Relaxed structures: P42/mnm IrO2(100) on P21/c Sr2B2O5(001)

3 cells of IrO2(100) on 1 of Sr2B2O5(001), with [01-1] along [010]; the film is strained by −0.2% and −2.5% in the plane and +2.0% along its normal. The learned potential PET-MAD placed the film on the substrate, for up to three pairs of terminations. DFT then relaxed up to 6 Å on each side of the interface, with the rest of the substrate held and the rest of the film rigid, and the same atoms of each slab alone.

The interface (16 B, 18 Ir, 76 O and 16 Sr atoms), relaxed in r2SCAN+rVV10:
126
Lattice="5.3353 0 0 0 7.7226 0 0 0 50.4" pbc="T T F"
O 4.655 6.994 7.039
Sr 3.099 1.355 7.303
O 1.507 3.147 7.323
O 4.436 3.324 7.497
Sr 2.914 5.225 7.554
B 0.358 3.571 7.887
B 0.14 7.442 8.009
O 1.495 7.328 8.13
O 4.725 0.465 9.016
O 0.604 4.434 9.038
O 3.778 5.241 9.871
B 5.131 5.141 9.99
B 4.945 1.266 10.161
Sr 2.409 7.31 10.584
O 0.817 1.459 10.73
O 3.793 1.725 10.722
Sr 2.191 3.531 10.924
O 0.537 5.647 11.017
O 3.176 7.284 12.941
Sr 4.854 1.72 13.032
O 3.486 3.795 13.187
O 1.132 3.505 13.264
Sr 5.094 5.646 13.368
B 2.296 3.959 13.804
B 2.42 0.102 13.936
O 1.073 0.01 14.074
O 3.22 0.867 14.859
O 2.116 4.722 14.99
O 4.263 5.579 15.775
B 2.916 5.487 15.913
B 3.039 1.631 16.045
Sr 0.241 7.666 16.481
O 4.203 2.085 16.585
O 1.849 1.794 16.662
Sr 0.482 3.87 16.817
O 2.16 6.029 16.908
O 4.827 7.639 18.842
Sr 3.149 2.075 18.934
O 4.517 4.151 19.089
O 1.536 3.86 19.166
Sr 2.909 6.001 19.27
B 0.372 4.314 19.706
B 0.248 0.458 19.838
O 1.595 0.366 19.976
O 4.783 1.223 20.76
O 0.552 5.078 20.892
O 3.74 5.935 21.676
B 5.088 5.843 21.814
B 4.964 1.986 21.947
Sr 2.426 0.299 22.383
O 3.8 2.441 22.486
O 0.819 2.15 22.563
Sr 2.186 4.225 22.718
O 0.508 6.384 22.81
O 3.228 0.36 24.808
Sr 4.804 2.385 24.886
O 3.372 4.462 24.9
Sr 4.95 6.291 25.043
O 1.081 4.191 25.445
O 0.961 0.541 25.588
B 2.306 0.495 25.794
B 2.343 4.581 25.778
O 2.508 5.144 27.075
O 2.681 0.572 27.166
O 4.214 2.324 27.377
O 4.739 5.998 27.402
B 3.099 1.758 27.892
B 3.662 5.356 27.888
Sr 0.401 0.362 28.104
Sr 0.6 3.9 28.201
O 2.243 2.077 28.907
O 3.768 4.677 29.072
O 3.472 7.113 30.025
O 5.195 1.892 30.063
O 1.458 4.63 30.256
Ir 1.458 2.728 30.879
Ir 3.184 5.336 30.865
Ir 4.932 0.166 31.034
O 1.305 0.901 31.723
O 3.085 3.523 31.691
O 4.84 6.054 31.717
O 3.945 0.993 32.433
O 0.447 3.473 32.392
O 2.223 6.083 32.41
Ir 2.319 0.18 33.204
Ir 4.102 2.785 33.184
Ir 0.566 5.317 33.178
O 2.48 1.997 34.031
O 4.282 4.566 34.031
O 0.697 7.125 34.02
O 5.151 1.996 34.649
O 1.61 4.563 34.648
O 3.377 7.141 34.66
Ir 4.996 0.194 35.483
Ir 1.437 2.77 35.485
Ir 3.222 5.342 35.485
O 1.279 0.97 36.317
O 3.058 3.545 36.317
O 4.836 6.119 36.317
O 3.946 0.974 36.934
O 0.389 3.548 36.934
O 2.167 6.122 36.934
Ir 2.329 0.202 37.767
Ir 4.108 2.776 37.767
Ir 0.551 5.351 37.767
O 2.491 1.998 38.614
O 4.27 4.572 38.614
O 0.713 7.146 38.614
O 5.159 1.998 39.219
O 1.602 4.572 39.219
O 3.381 7.146 39.219
Ir 5.002 0.195 40.067
Ir 1.445 2.77 40.067
Ir 3.223 5.344 40.067
O 1.309 0.953 40.883
O 3.087 3.527 40.883
O 4.865 6.101 40.883
O 3.954 0.961 41.513
O 0.397 3.535 41.513
O 2.176 6.109 41.513
Ir 2.297 0.213 42.353
Ir 4.075 2.787 42.353
Ir 0.518 5.361 42.353
O 2.737 1.819 43.355
O 4.515 4.393 43.355
O 0.958 6.967 43.355

The slab of P21/c Sr2B2O5(001) alone (16 B, 40 O and 16 Sr atoms), relaxed in r2SCAN+rVV10:
72
Lattice="5.3353 0 0 0 7.7226 0 0 0 35.84" pbc="T T F"
O 4.655 6.994 7.085
Sr 3.099 1.355 7.348
O 1.507 3.147 7.368
O 4.436 3.324 7.542
Sr 2.914 5.225 7.599
B 0.358 3.571 7.932
B 0.14 7.442 8.054
O 1.495 7.328 8.175
O 4.725 0.465 9.061
O 0.604 4.434 9.083
O 3.778 5.241 9.916
B 5.131 5.141 10.035
B 4.945 1.266 10.206
Sr 2.409 7.31 10.629
O 0.817 1.459 10.775
O 3.793 1.725 10.767
Sr 2.191 3.531 10.969
O 0.537 5.647 11.062
O 3.176 7.284 12.986
Sr 4.854 1.72 13.077
O 3.486 3.795 13.232
O 1.132 3.505 13.309
Sr 5.094 5.646 13.413
B 2.296 3.959 13.849
B 2.42 0.102 13.981
O 1.073 0.01 14.119
O 3.22 0.867 14.904
O 2.116 4.722 15.035
O 4.263 5.579 15.82
B 2.916 5.487 15.958
B 3.039 1.631 16.09
Sr 0.241 7.666 16.526
O 4.203 2.085 16.63
O 1.849 1.794 16.707
Sr 0.482 3.87 16.862
O 2.16 6.029 16.953
O 4.827 7.639 18.887
Sr 3.149 2.075 18.979
O 4.517 4.151 19.134
O 1.536 3.86 19.211
Sr 2.909 6.001 19.314
B 0.372 4.314 19.751
B 0.248 0.458 19.883
O 1.595 0.366 20.021
O 4.783 1.223 20.805
O 0.552 5.078 20.937
O 3.74 5.935 21.721
B 5.088 5.843 21.859
B 4.964 1.986 21.991
Sr 2.426 0.299 22.428
O 3.8 2.441 22.531
O 0.819 2.15 22.608
Sr 2.186 4.225 22.763
O 0.508 6.384 22.855
O 3.199 0.288 24.777
Sr 4.856 2.418 24.872
O 1.122 4.216 25.081
O 3.483 4.487 25.057
Sr 5.075 6.357 25.213
B 2.278 4.677 25.635
B 2.459 0.801 25.803
O 1.104 0.71 25.923
O 3.268 1.506 26.753
O 2.062 5.484 26.776
O 4.171 6.328 27.666
B 2.815 6.217 27.789
B 3.024 2.365 27.904
Sr 0.247 0.714 28.239
O 1.768 2.609 28.303
O 4.177 2.791 28.468
Sr 0.432 4.579 28.484
O 1.996 6.667 28.76

The strained slab of P42/mnm IrO2(100) alone (18 Ir and 36 O atoms), relaxed in r2SCAN+rVV10:
54
Lattice="5.3353 0 0 0 7.7226 0 0 0 26.88" pbc="T T F"
O 5.278 1.868 6.812
O 1.722 4.442 6.812
O 3.501 7.016 6.812
Ir 4.967 0.175 7.718
Ir 1.41 2.749 7.718
Ir 3.188 5.324 7.718
O 1.314 0.911 8.523
O 3.092 3.486 8.523
O 4.871 6.06 8.523
O 4.011 0.901 9.241
O 0.454 3.475 9.242
O 2.232 6.05 9.242
Ir 2.328 0.169 10.001
Ir 4.106 2.743 10.001
Ir 0.549 5.317 10.001
O 2.485 1.972 10.843
O 4.263 4.546 10.843
O 0.706 7.12 10.843
O 5.158 1.971 11.468
O 1.601 4.545 11.468
O 3.38 7.119 11.468
Ir 4.997 0.172 12.3
Ir 1.44 2.746 12.3
Ir 3.219 5.32 12.3
O 1.28 0.948 13.133
O 3.059 3.522 13.133
O 4.837 6.096 13.133
O 3.947 0.951 13.75
O 0.39 3.525 13.75
O 2.168 6.099 13.75
Ir 2.33 0.179 14.583
Ir 4.109 2.754 14.583
Ir 0.552 5.328 14.583
O 2.493 1.975 15.429
O 4.271 4.55 15.429
O 0.714 7.124 15.429
O 5.16 1.975 16.035
O 1.603 4.549 16.035
O 3.382 7.123 16.035
Ir 5.003 0.173 16.883
Ir 1.446 2.747 16.883
Ir 3.224 5.321 16.883
O 1.31 0.93 17.698
O 3.088 3.504 17.698
O 4.867 6.078 17.698
O 3.955 0.938 18.328
O 0.399 3.513 18.328
O 2.177 6.087 18.328
Ir 2.298 0.19 19.168
Ir 4.076 2.765 19.168
Ir 0.519 5.339 19.168
O 2.738 1.796 20.17
O 4.516 4.37 20.17
O 0.959 6.944 20.17
